Relaxed point defects in CuGeSiP3 (Cm)

Each is one defect in a periodic cell, named by the atoms that it adds and removes. Nearby atoms may have rearranged, and its site needn't be the most stable one. Unless it was free, the lattice is the bulk crystal's, which may come from another functional.

One P vacancy (Cu9Ge9P26Si9, charge -3), loosely relaxed in r2SCAN:
53
Lattice="-10.0797 0 -4.8083 0 11.1915 0 8.4596 5.5957 -4.8047" pbc="T T T"
Cu -1.662 5.712 -9.565
Cu -1.612 13.109 -9.596
P -2.262 7.531 -8.381
P -2.143 11.223 -8.418
P -2.155 14.97 -8.445
Ge -4.412 11.158 -7.943
P -5.063 5.679 -6.803
P 1.098 7.387 -6.808
P -5.069 13.107 -6.829
P 1.177 14.979 -6.817
P 1.16 11.153 -6.73
Si -1.141 7.506 -6.509
Si -1.099 11.144 -6.478
Si -1.072 14.938 -6.528
Si -7.206 9.409 -6.418
P -4.932 9.507 -6.34
P 4.535 7.107 -5.556
P 4.523 14.895 -5.391
P -7.87 3.72 -5.293
P -1.69 5.582 -5.285
P -7.835 7.471 -5.265
P 4.556 11.039 -5.254
P -1.641 13.021 -5.272
P -1.706 9.334 -5.2
P -7.88 11.231 -5.221
Cu -3.849 2.067 -4.982
Cu 2.321 7.407 -4.911
Cu 2.296 14.917 -4.852
Cu -3.944 5.647 -4.833
Cu 8.437 9.363 -4.799
Cu 2.315 11.152 -4.786
Cu -3.942 9.71 -4.256
P 1.755 5.567 -3.653
P 1.784 13.04 -3.665
P -4.466 3.724 -3.646
P -4.412 7.5 -3.596
P 1.916 9.227 -3.623
Ge -6.202 11.183 -3.413
Ge 5.629 3.832 -3.315
Ge 5.459 7.686 -3.309
Ge -6.742 3.66 -3.22
Ge -0.515 5.557 -3.249
Ge -6.701 7.453 -3.197
Ge -0.37 9.331 -3.225
Ge -0.473 12.997 -3.217
Si -3.415 10.941 -2.248
P -1.153 3.681 -1.945
P -1.101 7.438 -1.946
P -1.096 11.146 -1.927
Si -3.419 3.514 -1.706
Si 2.79 5.594 -1.705
Si 2.769 13.018 -1.692
Si -3.361 7.365 -1.645

One P vacancy (Cu9Ge9P26Si9, charge -1), loosely relaxed in r2SCAN:
53
Lattice="-10.0797 0 -4.8083 0 11.1915 0 8.4596 5.5957 -4.8047" pbc="T T T"
Cu -1.63 5.609 -9.551
Cu -1.629 13.077 -9.605
P -2.14 7.472 -8.424
P -2.142 11.194 -8.425
P -2.152 14.913 -8.414
Ge 1.725 13.078 -8.014
P 1.187 7.375 -6.824
P 1.164 14.983 -6.795
P -5.043 5.61 -6.738
P -5.049 9.344 -6.73
P 1.145 11.181 -6.739
P -5.07 13.041 -6.749
Si -1.067 7.435 -6.502
Si -1.103 11.161 -6.484
Si -1.084 14.917 -6.494
P -7.856 3.7 -5.284
P -1.679 5.58 -5.267
P -7.859 7.445 -5.281
P 4.545 7.39 -5.312
P -7.888 11.173 -5.285
P 4.51 11.168 -5.272
P 4.527 14.966 -5.31
P -1.668 9.317 -5.242
P -1.661 13.003 -5.238
Cu -3.867 2.002 -4.88
Cu 2.302 7.457 -4.86
Cu -3.926 5.647 -4.784
Cu -3.909 9.324 -4.774
Cu 8.454 9.351 -4.801
Cu 2.278 11.204 -4.8
Cu 2.29 14.948 -4.845
P 1.771 5.595 -3.65
P 1.791 9.289 -3.673
P 1.779 13.08 -3.668
P -4.437 3.73 -3.607
P -4.449 7.512 -3.587
Ge -6.306 11.141 -3.463
Ge -6.722 3.7 -3.222
Ge -0.496 5.613 -3.237
Ge 5.664 7.47 -3.247
Ge -0.462 9.365 -3.213
Ge 5.666 11.193 -3.227
Ge -0.47 13.035 -3.206
Ge 5.652 14.94 -3.249
P -1.121 3.739 -1.944
P -1.127 7.481 -1.936
Si -3.389 11.175 -1.946
P -1.08 11.201 -1.882
Si -3.371 3.689 -1.666
Si 2.784 5.581 -1.696
Si 2.77 9.342 -1.703
Si 2.759 13.005 -1.7
Si -3.379 7.478 -1.649

One Cu vacancy (Cu8Ge9P27Si9, charge -1), loosely relaxed in r2SCAN:
53
Lattice="-10.0797 0 -4.8083 0 11.1915 0 8.4596 5.5957 -4.8047" pbc="T T T"
Cu -1.62 9.303 -9.589
Cu -1.626 13.137 -9.579
P -2.111 7.327 -8.537
P -2.106 11.196 -8.455
P -2.139 15.037 -8.451
P -5.036 5.603 -6.762
P 1.145 7.463 -6.767
P -5.001 9.318 -6.768
P 1.164 11.2 -6.751
P -5.014 13.056 -6.753
P 1.139 14.935 -6.757
Si -1.124 7.438 -6.566
Si -1.092 11.174 -6.496
Si -1.126 14.897 -6.521
P -7.846 3.704 -5.29
P -1.676 5.577 -5.288
P 4.497 7.437 -5.28
P -7.851 7.458 -5.285
P -1.662 9.296 -5.291
P -7.867 11.176 -5.305
P 4.512 11.171 -5.279
P -1.661 13.027 -5.266
P 4.498 14.906 -5.271
Cu -3.895 1.88 -4.809
Cu 2.264 3.763 -4.816
Cu -3.907 5.619 -4.82
Cu 2.265 7.491 -4.823
Cu -3.892 9.341 -4.819
Cu 2.283 11.22 -4.805
P -4.407 3.736 -3.644
P 1.754 5.614 -3.643
P -4.411 7.464 -3.639
P 1.766 9.333 -3.64
P -4.404 11.186 -3.643
P 1.765 13.074 -3.64
Ge -6.678 3.735 -3.252
Ge 5.723 7.453 -3.266
Ge -6.685 11.196 -3.275
Ge -0.514 5.622 -3.244
Ge -6.681 7.477 -3.247
Ge -0.507 9.369 -3.224
Ge 5.7 11.192 -3.246
Ge -0.501 13.043 -3.211
Ge 5.702 14.923 -3.239
P -1.124 3.743 -1.938
P -1.125 7.486 -1.929
P -1.088 11.212 -1.838
Si -3.378 3.71 -1.696
Si 2.791 5.59 -1.701
Si -3.38 7.456 -1.692
Si 2.823 9.335 -1.705
Si -3.357 11.176 -1.699
Si 2.816 13.021 -1.701

One Si vacancy (Cu9Ge9P27Si8, charge -4), loosely relaxed in r2SCAN:
53
Lattice="-10.0797 0 -4.8083 0 11.1915 0 8.4596 5.5957 -4.8047" pbc="T T T"
Cu -1.602 13.09 -9.602
P -2.258 7.477 -8.461
P -2.17 14.954 -8.451
P -2.141 11.202 -8.413
Ge -4.432 11.151 -7.999
P -5.021 5.632 -6.856
P 1.088 7.474 -6.776
P 1.156 14.97 -6.768
P 1.164 11.197 -6.734
P -4.995 13.04 -6.686
Si -1.176 7.505 -6.561
P -4.939 9.351 -6.582
Si -1.102 11.189 -6.465
Si -1.105 14.92 -6.526
Si 5.084 13.019 -6.368
P 4.489 7.016 -5.796
P -7.862 3.712 -5.3
P -1.684 5.607 -5.303
P -7.82 7.45 -5.275
P 4.556 11.026 -5.299
P -7.898 11.175 -5.263
P 4.563 14.881 -5.332
P -1.645 9.334 -5.213
P -1.648 13.061 -5.248
Cu -3.935 5.72 -4.868
Cu 2.35 7.435 -4.913
Cu 2.323 11.165 -4.79
Cu 2.329 14.933 -4.833
Cu -3.906 1.878 -4.735
Cu -3.88 9.545 -4.584
P -4.414 3.828 -3.679
P 1.764 5.59 -3.648
P -4.365 7.527 -3.563
P 1.876 9.244 -3.631
P 1.833 13.058 -3.647
Ge 5.441 7.56 -3.507
Ge -6.679 3.735 -3.254
Ge -6.575 11.259 -3.283
Ge 5.604 14.871 -3.301
Ge -0.515 5.597 -3.24
Ge -6.645 7.491 -3.219
Ge -0.405 9.423 -3.17
P -4.305 11.388 -3.2
Ge -0.432 12.964 -3.196
P -1.154 3.687 -1.977
P -1.291 11.205 -2.004
P -1.117 7.479 -1.946
Si -3.436 3.508 -1.706
Si 2.833 5.579 -1.72
Si 2.882 9.352 -1.668
Si 2.83 13.012 -1.686
Cu -0.071 0.057 -0.076
Cu -0.024 3.755 -0.015

One Si vacancy (Cu9Ge9P27Si8, charge -3, atomic moments summing to 0.6 μB), relaxed in r2SCAN:
53
Lattice="-10.0797 0 -4.8083 0 11.1915 0 8.4596 5.5957 -4.8047" pbc="T T T"
P -2.191 7.453 -8.465
P -2.175 14.945 -8.467
P -2.132 11.195 -8.428
Ge -4.417 11.176 -8.022
P -5.023 5.606 -6.826
P 1.131 7.442 -6.767
P 1.148 14.961 -6.783
P -4.981 9.332 -6.665
P 1.162 11.197 -6.743
P -5.006 13.039 -6.702
Si -1.13 7.484 -6.537
Si -1.103 11.177 -6.476
Si -1.113 14.909 -6.54
Si 5.07 9.223 -6.42
Si 5.078 13.094 -6.409
P 4.552 7.282 -5.45
P 4.538 14.973 -5.381
P -7.839 3.703 -5.291
P -1.673 5.585 -5.298
P -7.835 7.44 -5.294
P 4.539 11.145 -5.298
P -7.913 11.168 -5.289
P -1.653 9.319 -5.231
P -1.634 13.041 -5.248
Cu 2.33 7.459 -4.863
Cu 2.317 14.926 -4.851
Cu -3.926 5.626 -4.832
Cu -10.07 7.488 -4.809
Cu 2.304 11.187 -4.797
Cu -3.896 13.006 -4.752
Cu -3.92 9.501 -4.68
P 1.766 5.587 -3.666
P 1.816 9.277 -3.652
P 1.812 13.075 -3.656
P -4.395 3.716 -3.616
P -4.381 7.482 -3.611
Ge 5.567 7.53 -3.375
Ge -6.567 11.216 -3.329
P -4.301 11.23 -3.27
Ge 5.601 14.885 -3.338
Ge -6.678 3.719 -3.233
Ge -0.51 5.612 -3.239
Ge -6.666 7.484 -3.24
Ge -0.45 9.451 -3.165
Ge -0.452 12.977 -3.185
P -1.129 3.718 -1.965
P -1.122 7.5 -1.953
P -1.337 11.227 -1.996
Si 2.819 5.574 -1.726
Si 2.836 9.337 -1.701
Si 2.818 13.01 -1.699
Cu -0.068 11.225 -0.1
Cu -0.002 3.749 -0.009

One Ge vacancy (Cu9Ge8P27Si9, charge -4), relaxed in r2SCAN:
53
Lattice="-10.0797 0 -4.8083 0 11.1915 0 8.4596 5.5957 -4.8047" pbc="T T T"
P -2.125 7.461 -8.409
P -2.13 11.199 -8.421
P -2.122 14.94 -8.396
Ge 1.724 9.222 -7.984
Ge -4.41 11.207 -8.019
Ge 1.711 13.152 -7.968
P 1.197 7.238 -6.952
P 1.14 15.066 -6.856
P -5.037 5.619 -6.78
P 1.159 11.17 -6.775
P -5.055 9.36 -6.707
P -5.051 13.08 -6.724
Si -0.968 7.464 -6.514
Si -1.084 11.156 -6.471
Si -1.008 14.852 -6.479
P -7.828 3.708 -5.29
P -1.674 5.574 -5.316
P 4.522 7.386 -5.334
P -7.84 7.491 -5.277
P -1.701 9.283 -5.282
P 4.521 11.149 -5.285
P -1.712 13.008 -5.264
P 4.519 14.927 -5.333
P -7.689 11.202 -5.095
Cu 2.258 7.455 -4.925
Cu 2.266 14.958 -4.881
Cu -9.981 0.03 -4.782
Cu -3.924 1.865 -4.76
Cu -3.917 5.653 -4.814
Cu 2.272 11.201 -4.803
Cu 8.452 13.095 -4.804
Cu -3.931 9.425 -4.747
P 1.774 5.601 -3.655
P 1.798 9.27 -3.669
P 1.802 13.091 -3.652
P -4.451 3.766 -3.629
P -4.459 7.494 -3.616
P -4.602 11.242 -3.555
Ge -0.5 5.59 -3.279
Ge 5.665 7.52 -3.266
Ge -0.465 9.352 -3.268
Ge -0.465 13.014 -3.257
Ge 5.67 14.914 -3.272
P -1.121 3.713 -1.961
P -1.123 7.465 -1.962
Si -3.335 11.173 -1.883
P -1.043 11.182 -1.887
Si -3.386 3.681 -1.707
Si 2.784 5.61 -1.691
Si -3.386 7.456 -1.697
Si 2.738 9.462 -1.661
Si 2.753 12.942 -1.653
Cu 0.002 3.749 -0.004

One Ge vacancy (Cu9Ge8P27Si9, charge -3, atomic moments summing to 0.6 μB), loosely relaxed in r2SCAN:
53
Lattice="-10.0797 0 -4.8083 0 11.1915 0 8.4596 5.5957 -4.8047" pbc="T T T"
P -2.118 7.458 -8.412
P -2.129 11.2 -8.43
P -2.12 14.937 -8.406
Ge 1.704 9.231 -7.984
Ge -4.404 11.202 -8.03
Ge 1.708 13.144 -7.984
P 1.197 7.249 -6.942
P -5.038 5.627 -6.776
P 1.157 11.179 -6.77
P -5.07 13.076 -6.761
P 1.162 15.052 -6.841
P -5.057 9.36 -6.715
Si -0.968 7.457 -6.516
Si -1.088 11.15 -6.479
Si -1.011 14.874 -6.489
P -7.84 3.71 -5.289
P -1.675 5.574 -5.314
P 4.517 7.407 -5.306
P -7.845 7.492 -5.286
P -1.699 9.273 -5.285
P 4.511 11.171 -5.284
P -1.708 13.002 -5.266
P 4.506 14.928 -5.312
P -7.688 11.202 -5.094
Cu 2.254 7.447 -4.915
Cu 2.258 14.942 -4.863
Cu -9.987 0.027 -4.788
Cu -3.925 1.903 -4.801
Cu -3.919 5.63 -4.814
Cu 2.269 11.198 -4.805
Cu -3.921 9.416 -4.739
P 1.774 5.596 -3.652
P 1.802 9.27 -3.675
P 1.789 13.079 -3.652
P -4.466 3.751 -3.616
P -4.458 7.474 -3.626
P -4.536 11.235 -3.581
Ge -0.5 5.591 -3.28
Ge 5.681 7.523 -3.255
Ge -0.461 9.346 -3.276
Ge -0.474 13.023 -3.253
Ge 5.678 14.934 -3.261
P -1.121 3.721 -1.958
P -1.117 7.467 -1.965
P -1.039 11.18 -1.897
Si -3.326 11.167 -1.814
Si -3.382 3.692 -1.696
Si 2.782 5.606 -1.689
Si -3.378 7.462 -1.703
Si 2.736 9.462 -1.664
Si 2.737 12.946 -1.651
Cu -0.005 3.747 -0.002
Cu -0.008 7.498 -0.003

One interstitial P atom (Cu9Ge9P28Si9, charge +1), loosely relaxed in r2SCAN:
55
Lattice="-10.0797 0 -4.8083 0 11.1915 0 8.4596 5.5957 -4.8047" pbc="T T T"
Cu -1.527 9.303 -9.459
P -2.178 7.364 -8.473
P -2.132 11.189 -8.45
P -2.172 14.896 -8.399
Ge 1.72 13.203 -7.987
P 1.262 7.676 -6.969
P -5.06 5.616 -6.775
P -5.06 9.33 -6.776
P 1.209 11.245 -6.786
P -5.046 13.06 -6.763
Si -0.993 7.872 -6.728
P 1.033 15.078 -6.694
Si -1.049 11.198 -6.521
Si -1.21 14.802 -6.406
P -0.217 6.3 -5.519
P -7.801 3.742 -5.283
P 4.402 7.377 -5.303
P -7.879 7.479 -5.262
P -1.728 9.432 -5.334
P 4.497 11.132 -5.278
P -7.89 11.177 -5.311
P -1.681 12.92 -5.278
P 4.463 14.875 -5.286
P -1.952 5.125 -4.926
Cu 2.121 7.356 -4.869
Cu -3.932 9.337 -4.861
Cu -4.109 5.692 -4.778
Cu 2.268 11.163 -4.808
Cu -3.91 13 -4.84
Cu 2.249 14.892 -4.809
P -4.213 3.707 -3.709
P 1.734 9.256 -3.684
P -4.452 11.155 -3.672
P 1.74 13.014 -3.651
P 1.673 5.483 -3.586
P -4.477 7.523 -3.616
Ge -6.46 3.908 -3.376
Ge -6.718 0.071 -3.281
Ge 5.628 7.479 -3.275
Ge -0.547 9.265 -3.306
Ge 5.638 14.93 -3.253
Ge 5.671 11.198 -3.247
Ge -0.533 12.989 -3.216
Ge -0.606 5.414 -3.036
P -1.165 7.422 -1.952
P -1.151 11.106 -1.953
P -1.097 3.55 -1.72
Si -3.355 3.659 -1.651
Si 2.778 5.621 -1.668
Si -3.407 7.424 -1.691
Si 2.761 9.314 -1.72
Si -3.412 11.135 -1.727
Si 2.784 13.047 -1.708
Cu -0.033 7.487 -0.018
Cu -0.026 11.135 -0.014

One interstitial P atom (Cu9Ge9P28Si9, charge +3), loosely relaxed in r2SCAN:
55
Lattice="-10.0797 0 -4.8083 0 11.1915 0 8.4596 5.5957 -4.8047" pbc="T T T"
Cu -1.596 5.618 -9.595
P -2.147 7.483 -8.498
P -2.12 11.199 -8.493
P -2.119 14.931 -8.458
P 1.139 7.422 -6.914
P 1.181 11.161 -6.866
P -5.018 5.6 -6.764
P -4.91 9.326 -6.755
P -5.014 13.067 -6.761
P 1.19 14.9 -6.775
Si -1.139 7.373 -6.555
Si -1.133 11.236 -6.544
Si -1.072 14.886 -6.529
Si 5.01 5.592 -6.444
Si -7.106 9.331 -6.355
Si 5.023 13.018 -6.44
P -7.886 3.728 -5.373
P 0.885 9.402 -5.414
P -1.665 5.536 -5.31
P -7.826 7.457 -5.301
P 4.434 7.482 -5.26
P -7.846 11.186 -5.295
P -1.676 13.046 -5.297
P -1.593 9.271 -5.228
P 4.441 11.124 -5.244
P 4.483 14.893 -5.243
Cu -3.875 5.603 -4.852
Cu 2.258 3.768 -4.808
Cu -10.026 7.501 -4.786
Cu 2.147 7.562 -4.827
Cu -3.883 9.347 -4.77
Cu 2.209 11.185 -4.751
Cu -3.887 13.051 -4.841
P -4.355 3.725 -3.707
P 1.72 5.626 -3.69
P -4.308 7.439 -3.665
P 1.72 13.075 -3.658
P -4.378 11.197 -3.64
Ge -6.616 3.702 -3.416
P 1.596 9.297 -3.379
Ge -0.551 5.608 -3.251
Ge 5.675 7.446 -3.263
Ge -6.573 7.547 -3.327
Ge -6.635 11.103 -3.3
Ge 5.699 11.219 -3.255
Ge -0.548 13.075 -3.242
Ge 5.697 14.931 -3.243
Ge -0.728 9.313 -2.985
P -1.15 3.742 -1.946
Si 2.814 5.605 -1.756
P -1.195 7.38 -1.816
P -1.194 11.276 -1.842
Si -3.411 3.718 -1.715
Si 2.818 13.052 -1.737
Cu -0.005 3.76 -0.035

One interstitial P atom (Cu9Ge9P28Si9, charge -1), loosely relaxed in r2SCAN:
55
Lattice="-10.0797 0 -4.8083 0 11.1915 0 8.4596 5.5957 -4.8047" pbc="T T T"
P -1.929 14.929 -8.479
P -2.152 7.599 -8.403
P -2.129 11.229 -8.432
Ge -4.187 14.974 -8.071
Ge -4.407 7.557 -7.994
Ge -4.402 11.243 -8.008
Ge 1.714 16.715 -8.005
P -4.934 5.626 -6.77
P 1.165 7.465 -6.763
P 1.184 11.17 -6.755
P -4.944 13.164 -6.78
P -5.066 9.389 -6.689
P 1.261 14.864 -6.588
Si -1.077 7.474 -6.484
Si -1.067 11.182 -6.506
Si -0.981 14.898 -6.461
Si -7.327 9.378 -6.362
P -6.605 11.709 -5.644
P -7.855 3.846 -5.319
P -1.624 5.579 -5.279
P -7.785 7.402 -5.296
P 4.526 7.474 -5.254
P -1.665 9.328 -5.262
P 4.527 11.2 -5.256
P -1.669 13.043 -5.299
P 4.605 14.93 -5.228
Cu -3.865 1.892 -4.779
Cu -3.853 5.638 -4.798
Cu -10.017 7.443 -4.834
Cu 2.286 7.558 -4.808
Cu -3.879 9.375 -4.777
P -8.399 10.605 -4.82
Cu 2.294 11.203 -4.809
Cu 2.399 3.792 -4.7
Cu 8.048 5.745 -4.747
P 1.735 13.071 -3.721
P -4.391 3.751 -3.646
P 1.826 5.657 -3.632
P -4.388 7.481 -3.624
P 1.792 9.381 -3.555
P -4.438 11.205 -3.587
Ge -0.504 1.928 -3.264
Ge -6.669 3.717 -3.286
Ge -0.451 5.641 -3.24
Ge -6.663 7.462 -3.216
Ge -0.477 9.369 -3.231
P -1.121 3.778 -1.954
P -1.169 11.251 -1.992
Si 2.854 2.215 -1.898
P -1.097 7.495 -1.935
Si -3.379 3.742 -1.685
Si 2.891 5.633 -1.69
Si -3.353 7.472 -1.683
Si -3.388 11.188 -1.679
Cu 0.009 3.818 -0.032

One interstitial P atom (Cu9Ge9P28Si9, charge -3), loosely relaxed in r2SCAN:
55
Lattice="-10.0797 0 -4.8083 0 11.1915 0 8.4596 5.5957 -4.8047" pbc="T T T"
Cu -1.663 13.06 -9.552
Cu -1.627 16.741 -9.559
Cu -1.642 9.281 -9.487
P -2.153 11.159 -8.378
P -2.086 7.394 -8.347
P -2.193 14.889 -8.34
Ge -4.466 3.72 -7.983
Ge 1.733 5.606 -7.907
Ge 1.642 13.121 -7.912
P -5.116 5.641 -6.783
P -5.033 9.27 -6.776
P 1.126 11.146 -6.79
P 1.26 7.532 -6.727
P -5.101 13.007 -6.731
P 1.027 14.957 -6.639
Si -1.219 3.691 -6.357
Si -0.957 7.367 -6.425
Si -1.059 11.107 -6.436
P -7.928 3.677 -5.263
P 4.554 7.446 -5.312
P -1.651 9.228 -5.27
P 4.477 11.11 -5.342
P -1.716 5.581 -5.179
P -7.885 7.448 -5.234
P -7.843 11.134 -5.212
P -1.735 12.931 -5.224
P 4.464 14.885 -5.227
Cu -4.027 5.907 -4.889
Cu -3.883 9.276 -4.852
Cu 2.257 11.163 -4.824
Cu -4.051 1.785 -4.74
Cu 2.23 3.725 -4.733
Cu 2.333 7.443 -4.733
P -3.354 3.931 -4.118
Ge -6.216 4.68 -3.949
P 1.744 5.614 -3.608
P 1.76 9.298 -3.606
P -4.436 11.043 -3.58
P 1.743 12.994 -3.622
P -4.531 7.559 -3.522
Ge 5.707 7.403 -3.307
Ge 5.64 11.144 -3.265
Ge -0.507 5.526 -3.159
Ge -0.516 9.29 -3.221
Ge -0.52 13.029 -3.188
P -5.307 2.858 -3.006
Si -3.386 3.694 -1.906
P -1.153 7.43 -1.902
P -1.129 11.135 -1.894
P -1.078 3.678 -1.801
Si 2.788 9.288 -1.658
Si 2.711 5.537 -1.648
Si -3.407 7.432 -1.647
Si -3.384 11.125 -1.648
Si 2.728 13.023 -1.645

One interstitial P atom (Cu9Ge9P28Si9, charge -2, atomic moments summing to 0.6 μB), loosely relaxed in r2SCAN:
55
Lattice="-10.0797 0 -4.8083 0 11.1915 0 8.4596 5.5957 -4.8047" pbc="T T T"
Cu -1.661 13.054 -9.562
Cu -1.628 16.742 -9.57
Cu -1.617 9.287 -9.486
P -2.081 7.396 -8.367
P -2.152 11.161 -8.387
P -2.187 14.887 -8.366
Ge -4.456 14.902 -7.996
Ge 1.707 5.568 -7.926
Ge 1.653 13.11 -7.931
P -5.114 5.625 -6.8
P -5.038 9.275 -6.769
P 1.112 11.172 -6.768
P 1.253 7.47 -6.725
P -5.095 13.007 -6.735
P 1.037 14.931 -6.642
Si -1.209 3.681 -6.391
Si -0.968 7.364 -6.447
Si -1.082 11.117 -6.439
P -7.898 3.699 -5.264
P 4.554 7.437 -5.276
P -1.647 9.227 -5.278
P 4.476 11.105 -5.327
P -1.726 5.563 -5.208
P -7.888 7.44 -5.24
P -7.851 11.133 -5.225
P -1.743 12.947 -5.214
P 4.466 14.871 -5.232
Cu -4.059 5.881 -4.879
Cu -3.876 9.309 -4.848
Cu 2.26 11.174 -4.819
Cu -4.05 1.838 -4.698
Cu 2.237 3.726 -4.737
Cu 2.328 7.456 -4.739
P -3.367 3.94 -4.062
Ge -6.221 4.672 -3.903
P 1.728 5.614 -3.636
P 1.759 9.306 -3.614
P -4.455 11.063 -3.583
P 1.744 13.004 -3.621
P -4.511 7.577 -3.536
Ge 5.722 7.409 -3.281
Ge 5.648 11.137 -3.257
Ge -0.522 5.537 -3.178
Ge -0.514 9.289 -3.228
Ge -0.518 13.038 -3.179
P -5.304 2.839 -2.965
P -1.151 7.433 -1.905
P -1.129 11.14 -1.9
Si -3.367 3.667 -1.841
P -1.064 3.694 -1.795
Si 2.706 5.548 -1.683
Si -3.401 7.425 -1.653
Si 2.782 9.283 -1.664
Si -3.381 11.132 -1.64
Si 2.733 13.03 -1.648

One interstitial Cu atom (Cu10Ge9P27Si9, charge +1), loosely relaxed in r2SCAN:
55
Lattice="-10.0797 0 -4.8083 0 11.1915 0 8.4596 5.5957 -4.8047" pbc="T T T"
Cu -1.625 9.38 -9.594
P -2.136 7.397 -8.417
P -2.126 11.308 -8.434
P -2.122 14.945 -8.428
Cu -2.667 9.378 -7.315
P 1.204 7.445 -6.758
P -5.054 9.33 -6.819
P 1.209 11.211 -6.759
P -5.035 5.574 -6.725
P -5.023 13.091 -6.73
P 1.188 14.924 -6.748
Si -1.034 7.387 -6.467
Si -1.03 11.231 -6.472
Si -1.066 14.905 -6.495
P -7.864 3.706 -5.258
P -1.653 5.549 -5.251
P -7.824 7.441 -5.285
P 4.495 7.415 -5.329
P -7.827 11.177 -5.28
P 4.492 11.176 -5.335
P -1.657 13.056 -5.255
P 4.522 14.892 -5.295
P -1.541 9.303 -5.244
Cu -3.821 9.348 -4.929
Cu -3.883 1.886 -4.809
Cu 2.301 3.753 -4.807
Cu -3.882 5.612 -4.81
Cu 2.289 7.479 -4.802
Cu 2.288 11.224 -4.801
P -4.401 3.735 -3.656
P -4.375 7.492 -3.697
P -4.375 11.17 -3.692
P 1.786 5.597 -3.639
P 1.793 9.334 -3.645
P 1.784 13.07 -3.638
Ge 5.619 7.388 -3.278
Ge -6.637 7.481 -3.263
Ge -6.639 11.177 -3.258
Ge 5.617 11.271 -3.285
Ge -6.662 3.732 -3.243
Ge -0.471 5.593 -3.227
Ge -0.447 9.334 -3.169
Ge -0.476 13.071 -3.23
Ge 5.683 14.932 -3.247
P -1.118 3.736 -1.929
P -1.117 7.456 -1.942
P -1.115 11.209 -1.937
Si -3.371 3.704 -1.713
Si 2.793 5.566 -1.686
Si -3.371 7.453 -1.738
Si 2.792 9.317 -1.693
Si -3.368 11.153 -1.732
Si 2.803 13.054 -1.689
Cu 0.043 7.567 -0.046
Cu 0.035 11.187 -0.03

One interstitial Si atom (Cu9Ge9P27Si10, charge +2), loosely relaxed in r2SCAN:
55
Lattice="-10.0797 0 -4.8083 0 11.1915 0 8.4596 5.5957 -4.8047" pbc="T T T"
Cu -1.636 16.756 -9.599
P -2.158 14.851 -8.453
P -2.21 7.315 -8.321
Si -1.12 9.228 -8.32
P -2.245 11.237 -8.276
Ge 1.86 9.318 -7.936
P -5.041 5.586 -6.752
P 1.196 7.431 -6.687
P -5.065 9.314 -6.688
P 1.206 11.203 -6.696
P -5.067 13.075 -6.704
P 1.146 14.911 -6.731
Si -1.104 14.858 -6.5
Si -1.051 7.429 -6.403
Si -1.019 11.115 -6.387
P -1.714 5.529 -5.318
P 4.478 7.437 -5.294
P 4.472 11.156 -5.297
P -1.683 13.019 -5.259
P 4.481 14.882 -5.284
P -7.783 3.743 -5.199
P -7.853 7.422 -5.24
P -1.689 9.283 -5.187
P -7.867 11.162 -5.228
Cu -3.902 1.867 -4.803
Cu 2.267 3.745 -4.801
Cu -3.918 5.617 -4.82
Cu -3.911 9.34 -4.779
Cu 2.285 7.483 -4.744
Cu 2.276 11.209 -4.74
P -4.366 3.735 -3.656
P -4.419 7.453 -3.65
P 1.746 5.584 -3.644
P 1.753 9.327 -3.596
P -4.42 11.194 -3.634
P 1.755 13.076 -3.62
Ge -0.541 5.593 -3.326
Ge -6.664 7.462 -3.212
Ge 5.562 7.468 -3.235
Ge -0.5 9.321 -3.17
Ge -6.671 11.18 -3.204
Ge 5.501 11.177 -3.212
Ge -0.501 13.041 -3.233
Ge 5.639 14.907 -3.25
P -1.164 3.747 -2.019
P -1.149 7.416 -1.951
P -1.145 11.202 -1.918
Si -3.393 3.708 -1.692
Si 2.797 5.616 -1.714
Si -3.4 7.434 -1.701
Si -3.396 11.16 -1.688
Si 2.75 13.01 -1.67
Si 2.763 9.307 -1.646
Cu 0.229 4.87 -0.663
Cu -0.013 7.384 -0.008

One interstitial Si atom (Cu9Ge9P27Si10, charge +1, atomic moments summing to 0.4 μB), loosely relaxed in r2SCAN:
55
Lattice="-10.0797 0 -4.8083 0 11.1915 0 8.4596 5.5957 -4.8047" pbc="T T T"
P -2.161 14.844 -8.45
P -2.192 7.318 -8.333
Si -1.116 9.21 -8.31
P -2.245 11.239 -8.296
P -5.046 5.602 -6.745
P 1.19 7.44 -6.691
P -5.059 9.333 -6.698
P 1.209 11.2 -6.696
P -5.082 13.085 -6.696
P 1.145 14.906 -6.733
Si -1.106 14.855 -6.496
Si -1.058 7.425 -6.402
Si -1.022 11.054 -6.425
P -1.697 5.523 -5.307
P -7.847 7.411 -5.262
P 4.483 7.45 -5.27
P 4.469 11.157 -5.296
P -1.663 12.995 -5.283
P 4.49 14.892 -5.278
P -7.829 3.758 -5.208
P -1.693 9.267 -5.192
P -7.869 11.159 -5.229
Cu 2.271 3.751 -4.802
Cu -3.905 5.613 -4.817
Cu -3.917 9.344 -4.774
Cu -3.888 13.06 -4.808
Cu 8.443 16.743 -4.794
Cu 2.282 7.493 -4.746
Cu 2.275 11.223 -4.738
P -4.37 3.733 -3.657
P 1.76 5.593 -3.639
P -4.416 7.451 -3.648
P 1.747 9.336 -3.594
P -4.422 11.2 -3.629
P 1.747 13.083 -3.612
Ge -0.52 5.596 -3.308
Ge -6.614 3.729 -3.158
Ge -6.67 7.457 -3.221
Ge 5.598 7.466 -3.212
Ge -0.514 9.323 -3.177
Ge -6.678 11.182 -3.2
Ge 5.504 11.193 -3.211
Ge -0.514 13.042 -3.235
Ge 5.637 14.918 -3.232
P -1.173 3.751 -2.017
P -1.146 7.425 -1.948
P -1.151 11.201 -1.916
Si -3.4 3.702 -1.692
Si 2.816 5.576 -1.704
Si -3.398 7.437 -1.697
Si 2.775 9.302 -1.651
Si -3.402 11.179 -1.68
Si 2.734 13.029 -1.657
Cu 0.213 4.855 -0.655
Cu -0.001 7.386 -0.018
